Relaxed crystal structures

V4Mn (I4/m), relaxed in r2SCAN:
{"group": "I4/m", "cell": {"a": 6.598, "c": 2.897}, "sites": [["Mn", "2a", 0, 0, 0], ["V", "8h", 0.2082, 0.405, 0]]}

Ti4Mn (I4/m), relaxed in r2SCAN:
{"group": "I4/m", "cell": {"a": 7.182, "c": 3.022}, "sites": [["Mn", "2a", 0, 0, 0], ["Ti", "8h", 0.2287, 0.4138, 0]]}

Sc4Mn (C2/m), relaxed in r2SCAN:
{"group": "C2/m", "cell": {"a": 11.27, "b": 3.446, "c": 11.694, "beta": 91.8}, "sites": [["Sc", "4i", 0.072, 0, 0.338], ["Sc", "4i", 0.1526, 0, 0.0711], ["Sc", "4i", 0.3535, 0, 0.4377], ["Sc", "4i", 0.4255, 0, 0.1562], ["Mn", "4i", 0.2457, 0, 0.7412]]}

Sc4Mn (I4/m), no spin, relaxed in r2SCAN:
{"group": "I4/m", "cell": {"a": 8.084, "c": 3.257}, "sites": [["Sc", "8h", 0.2437, 0.4291, 0], ["Mn", "2a", 0, 0, 0]]}

Zr4Mn (I4/m), relaxed in r2SCAN:
{"group": "I4/m", "cell": {"a": 7.75, "c": 3.516}, "sites": [["Mn", "2a", 0, 0, 0], ["Zr", "8h", 0.2209, 0.4133, 0]]}

Ti4Mn (P213), relaxed in r2SCAN:
{"group": "P2_13", "cell": {"a": 6.935}, "sites": [["Mn", "4a", 0.677, 0.677, 0.677], ["Ti", "4a", 0.0742, 0.0742, 0.0742], ["Ti", "12b", 0.1305, 0.2035, 0.4602]]}

Ti3Mn (Pm-3n), relaxed in r2SCAN:
{"group": "Pm-3n", "cell": {"a": 5.079}, "sites": [["Mn", "2a", 0, 0, 0], ["Ti", "6c", 0.25, 0, 0.5]]}

Ti4Mn (R-3c), relaxed in r2SCAN:
{"group": "R-3c", "cell": {"a": 7.245, "c": 44.219}, "sites": [["Ti", "6b", 0, 0, 0], ["Mn", "12c", 0, 0, 0.099], ["Mn", "12c", 0, 0, 0.1999], ["Ti", "18e", 0.2501, 0, 0.25], ["Ti", "36f", 0.7598, 0.0057, 0.1493], ["Ti", "36f", 0.2564, -0.0037, 0.051]]}
